Relaxed structures: Cmc21 MoP2(111) on Pnma Sb2Se3(100)

4 cells of MoP2(111) on 3 of Sb2Se3(100), with [10-1] along [010]; the film is strained by +2.6% and +0.1% in the plane and −0.3% along its normal. The learned potential PET-MAD placed the film on the substrate, for up to three pairs of terminations. DFT then relaxed up to 6 Å on each side of the interface, with the rest of the substrate held and the rest of the film rigid, and the same atoms of each slab alone.

The interface (40 Mo, 80 P, 48 Sb and 72 Se atoms), relaxed in r2SCAN+rVV10:
240
Lattice="-11.9745 0 0 -3.9915 -11.6356 0 0 0 50.4" pbc="T T F"
Se -14.972 -9.415 6.944
Se -10.981 -9.415 6.944
Se -6.989 -9.415 6.944
Sb -12.98 -11.11 7.817
Sb -8.989 -11.11 7.817
Sb -4.997 -11.11 7.817
Se -12.978 -6.355 7.762
Se -8.986 -6.355 7.762
Se -4.995 -6.355 7.762
Se -10.977 -1.552 8.94
Se -6.986 -1.552 8.94
Se -2.994 -1.552 8.94
Sb -10.982 -7.593 9.006
Sb -6.991 -7.593 9.006
Sb -2.999 -7.593 9.006
Sb -12.978 -3.757 9.923
Sb -8.986 -3.757 9.923
Sb -4.995 -3.757 9.923
Se -12.974 -10.143 10.195
Se -8.983 -10.143 10.195
Se -4.991 -10.143 10.195
Se -10.981 -5.22 11.026
Se -6.989 -5.22 11.026
Se -2.998 -5.22 11.026
Sb -10.982 -0.424 11.269
Sb -6.99 -0.424 11.269
Sb -2.999 -0.424 11.269
Se -8.981 -2.251 12.094
Se -4.989 -2.251 12.094
Se -0.998 -2.251 12.094
Se -10.977 -8.068 13.048
Se -6.985 -8.068 13.048
Se -2.994 -8.068 13.048
Sb -12.972 -6.258 13.828
Sb -8.981 -6.258 13.828
Sb -4.989 -6.258 13.828
Se -12.972 -11.002 14.04
Se -8.981 -11.002 14.04
Se -4.989 -11.002 14.04
Se -10.977 -4.331 14.929
Se -6.985 -4.331 14.929
Se -2.994 -4.331 14.929
Sb -14.968 -9.64 15.21
Sb -10.977 -9.64 15.21
Sb -6.985 -9.64 15.21
Sb -8.981 -1.996 15.929
Sb -4.989 -1.996 15.929
Sb -0.998 -1.996 15.929
Se -12.972 -7.304 16.21
Se -8.981 -7.304 16.21
Se -4.989 -7.304 16.21
Se -10.977 -0.633 17.099
Se -6.985 -0.633 17.099
Se -2.994 -0.633 17.099
Sb -10.977 -5.378 17.311
Sb -6.985 -5.378 17.311
Sb -2.994 -5.378 17.311
Se -12.972 -3.567 18.091
Se -8.981 -3.567 18.091
Se -4.989 -3.567 18.091
Se -14.968 -9.385 19.045
Se -10.977 -9.385 19.045
Se -6.985 -9.385 19.045
Sb -12.972 -11.196 19.824
Sb -8.981 -11.196 19.824
Sb -4.989 -11.196 19.824
Se -12.972 -6.451 20.036
Se -8.981 -6.451 20.036
Se -4.989 -6.451 20.036
Se -10.977 -1.487 20.926
Se -6.985 -1.487 20.926
Se -2.994 -1.487 20.926
Sb -10.977 -7.814 21.206
Sb -6.985 -7.814 21.206
Sb -2.994 -7.814 21.206
Sb -12.972 -3.822 21.926
Sb -8.981 -3.822 21.926
Sb -4.989 -3.822 21.926
Se -12.972 -10.149 22.206
Se -8.981 -10.149 22.206
Se -4.989 -10.149 22.206
Se -10.977 -5.184 23.096
Se -6.985 -5.184 23.096
Se -2.994 -5.184 23.096
Sb -10.977 -0.44 23.308
Sb -6.985 -0.44 23.308
Sb -2.994 -0.44 23.308
Se -8.981 -2.251 24.087
Se -4.989 -2.251 24.087
Se -0.998 -2.251 24.087
Se -7.035 -7.933 24.938
Se -2.882 -8.048 24.996
Se -11.059 -7.925 25.072
Sb -13.065 -6.163 25.842
Sb -5.127 -6.084 25.82
Sb -9.033 -5.861 25.948
Se -9.015 -10.929 25.956
Se -4.97 -11.089 26.075
Se -12.89 -11.23 26.214
Sb -14.962 -9.651 27.045
Sb -11.014 -9.595 27.039
Sb -6.93 -9.471 26.975
Se -6.978 -4.392 26.968
Se -3.092 -4.329 26.995
Se -10.932 -4.206 27.05
Se -4.901 -7.523 28.049
Sb -4.475 -1.555 28.072
Se -8.989 -7.318 28.218
Se -13.078 -7.227 28.34
Sb -6.994 -5.921 29.326
Sb -11.135 -5.499 29.303
Sb -3.028 -5.473 29.328
Sb -1.959 -0.719 29.399
Sb -8.37 -0.915 29.506
Se -9.869 -11.524 29.629
Se -5.078 -3.374 29.913
Se -13.148 -3.689 30.106
Se -13.517 -10.313 30.359
Se -7.306 -10.15 30.475
Se -8.655 -4.164 30.507
P -7.495 -7.159 31.846
P -2.498 -1.317 31.843
P -13.477 -7.162 31.868
P -8.427 -1.341 31.991
P -5.438 -2.477 32.056
Mo -4.72 -0.014 32.113
P -10.475 -8.134 32.172
Mo -3.674 -6.023 32.225
Mo -9.675 -5.9 32.212
P -11.404 -2.3 32.242
Mo -10.654 -0.093 32.234
P -5.067 -11.321 32.329
P -4.494 -8.167 32.258
P -6.099 -5.566 32.344
P -11.123 -11.283 32.412
P -12.108 -5.573 32.365
Mo -1.527 -3.483 32.826
Mo -12.561 -9.313 32.861
Mo -6.563 -9.347 32.852
Mo -7.574 -3.541 32.877
P -9.035 -9.492 33.121
P -3.961 -3.762 33.111
P -15.001 -9.526 33.173
P -10.028 -3.711 33.211
P -4.199 -0.722 34.413
P -9.202 -6.549 34.461
P -3.2 -6.546 34.477
P -10.179 -0.713 34.483
Mo -10.355 -11.039 34.664
Mo -4.397 -11.05 34.668
P -12.14 -7.647 34.671
P -6.151 -7.64 34.673
Mo -11.378 -5.23 34.676
Mo -5.39 -5.234 34.665
P -7.117 -1.839 34.669
P -1.151 -1.835 34.666
P -12.849 -10.692 34.905
P -6.871 -10.718 34.896
P -7.867 -4.904 34.909
P -1.872 -4.881 34.886
Mo -8.272 -8.7 35.44
Mo -3.288 -2.877 35.416
Mo -14.257 -8.694 35.462
Mo -9.259 -2.878 35.461
P -10.742 -8.871 35.82
P -4.754 -8.877 35.82
P -11.736 -3.058 35.827
P -5.746 -3.069 35.816
P -10.899 -5.91 37.01
P -4.911 -5.91 37.01
P -11.896 -0.092 37.01
P -5.909 -0.092 37.01
Mo -12.067 -10.437 37.23
Mo -6.08 -10.437 37.23
Mo -13.065 -4.619 37.23
Mo -7.077 -4.619 37.23
P -13.846 -7.019 37.265
P -7.859 -7.019 37.265
P -8.856 -1.201 37.265
P -2.869 -1.201 37.265
P -14.564 -10.071 37.473
P -8.577 -10.071 37.473
P -9.575 -4.253 37.473
P -3.587 -4.253 37.473
Mo -9.989 -8.049 38.036
Mo -4.002 -8.049 38.036
Mo -10.987 -2.231 38.036
Mo -4.999 -2.231 38.036
P -12.459 -8.256 38.396
P -6.471 -8.256 38.396
P -7.469 -2.438 38.396
P -1.482 -2.438 38.396
P -11.646 -11.09 39.608
P -5.659 -11.09 39.608
P -12.644 -5.273 39.608
P -6.657 -5.273 39.608
Mo -13.797 -9.792 39.803
Mo -7.809 -9.792 39.803
P -9.613 -6.35 39.817
P -3.626 -6.35 39.817
Mo -8.807 -3.974 39.803
Mo -2.82 -3.974 39.803
P -10.611 -0.532 39.817
P -4.624 -0.532 39.817
P -10.318 -9.445 40.074
P -4.331 -9.445 40.074
P -11.316 -3.627 40.074
P -5.329 -3.627 40.074
Mo -11.705 -7.404 40.593
Mo -5.717 -7.404 40.593
Mo -6.715 -1.586 40.593
Mo -0.728 -1.586 40.593
P -14.19 -7.593 40.912
P -8.203 -7.593 40.912
P -9.201 -1.775 40.912
P -3.213 -1.775 40.912
P -13.358 -10.417 42.275
P -7.371 -10.417 42.275
Mo -9.582 -9.16 42.305
Mo -3.595 -9.16 42.305
P -8.369 -4.599 42.275
P -2.382 -4.599 42.275
Mo -10.58 -3.342 42.305
Mo -4.593 -3.342 42.305
P -10.37 -11.548 42.637
P -4.383 -11.548 42.637
P -11.368 -5.73 42.637
P -5.38 -5.73 42.637
P -11.971 -8.745 42.696
P -5.984 -8.745 42.696
P -12.969 -2.927 42.696
P -6.982 -2.927 42.696
Mo -13.538 -6.833 42.964
Mo -7.55 -6.833 42.964
Mo -8.548 -1.015 42.964
Mo -2.561 -1.015 42.964
P -9.799 -7.041 43.471
P -3.812 -7.041 43.471
P -10.797 -1.223 43.471
P -4.81 -1.223 43.471

The strained slab of Cmc21 MoP2(111) alone (40 Mo and 80 P atoms), relaxed in r2SCAN+rVV10:
120
Lattice="-11.9745 0 0 -3.9915 -11.6356 0 0 0 25.6" pbc="T T F"
P -13.437 -7.199 7.02
P -7.45 -7.199 7.02
P -8.447 -1.381 7.02
P -2.46 -1.381 7.02
P -11.074 -11.334 7.304
P -5.087 -11.333 7.304
P -10.456 -8.161 7.316
P -4.468 -8.161 7.316
Mo -9.614 -6.008 7.322
Mo -3.626 -6.008 7.322
P -12.072 -5.516 7.304
P -6.085 -5.516 7.304
P -11.454 -2.343 7.316
P -5.466 -2.343 7.316
Mo -10.611 -0.19 7.322
Mo -4.624 -0.19 7.322
Mo -12.531 -9.276 7.98
Mo -6.543 -9.276 7.98
Mo -7.541 -3.458 7.98
Mo -1.554 -3.458 7.98
P -14.941 -9.565 8.148
P -8.954 -9.565 8.148
P -9.952 -3.747 8.148
P -3.965 -3.747 8.148
P -9.204 -6.554 9.556
P -3.216 -6.554 9.556
P -10.201 -0.736 9.556
P -4.214 -0.736 9.556
Mo -10.386 -11.044 9.717
Mo -4.399 -11.044 9.717
Mo -11.384 -5.226 9.717
Mo -5.396 -5.226 9.717
P -12.147 -7.645 9.758
P -6.16 -7.645 9.758
P -7.158 -1.827 9.758
P -1.171 -1.827 9.758
P -12.845 -10.722 9.971
P -6.858 -10.722 9.971
P -7.856 -4.904 9.971
P -1.869 -4.904 9.971
Mo -14.264 -8.711 10.529
Mo -8.277 -8.711 10.529
Mo -9.275 -2.893 10.529
Mo -3.288 -2.893 10.529
P -10.736 -8.888 10.881
P -4.749 -8.888 10.881
P -11.734 -3.07 10.881
P -5.747 -3.07 10.881
P -10.895 -5.916 12.081
P -4.908 -5.916 12.081
P -11.893 -0.098 12.081
P -5.906 -0.098 12.081
Mo -12.064 -10.443 12.301
Mo -6.077 -10.443 12.301
P -13.843 -7.025 12.336
P -7.855 -7.025 12.336
Mo -13.062 -4.625 12.301
Mo -7.074 -4.625 12.301
P -8.853 -1.207 12.336
P -2.866 -1.207 12.336
P -14.561 -10.077 12.544
P -8.574 -10.077 12.544
P -9.572 -4.259 12.544
P -3.584 -4.259 12.544
Mo -9.986 -8.055 13.107
Mo -3.998 -8.055 13.107
Mo -10.983 -2.237 13.107
Mo -4.996 -2.237 13.107
P -12.455 -8.262 13.467
P -6.468 -8.262 13.467
P -7.466 -2.445 13.467
P -1.479 -2.445 13.467
P -11.643 -11.097 14.679
P -5.656 -11.097 14.679
P -12.641 -5.279 14.679
P -6.654 -5.279 14.679
Mo -13.794 -9.798 14.874
Mo -7.806 -9.798 14.874
P -9.61 -6.356 14.888
P -3.623 -6.356 14.888
Mo -8.804 -3.98 14.874
Mo -2.817 -3.98 14.874
P -10.608 -0.539 14.888
P -4.62 -0.539 14.888
P -10.315 -9.451 15.145
P -4.328 -9.451 15.145
P -11.313 -3.634 15.145
P -5.326 -3.634 15.145
Mo -11.702 -7.41 15.664
Mo -5.714 -7.41 15.664
Mo -6.712 -1.592 15.664
Mo -0.725 -1.592 15.664
P -14.187 -7.599 15.983
P -8.2 -7.599 15.983
P -9.198 -1.781 15.983
P -3.21 -1.781 15.983
P -13.355 -10.424 17.346
P -7.368 -10.424 17.346
P -8.366 -4.606 17.346
P -2.378 -4.606 17.346
Mo -9.579 -9.166 17.375
Mo -3.591 -9.166 17.375
Mo -10.577 -3.348 17.375
Mo -4.589 -3.348 17.375
P -10.367 -11.554 17.708
P -4.379 -11.554 17.708
P -11.364 -5.736 17.708
P -5.377 -5.736 17.708
P -11.968 -8.751 17.767
P -5.981 -8.751 17.767
P -12.966 -2.933 17.767
P -6.979 -2.933 17.767
Mo -13.535 -6.839 18.035
Mo -7.547 -6.839 18.035
Mo -8.545 -1.021 18.035
Mo -2.558 -1.021 18.035
P -9.796 -7.047 18.542
P -3.809 -7.047 18.542
P -10.794 -1.229 18.542
P -4.807 -1.229 18.542
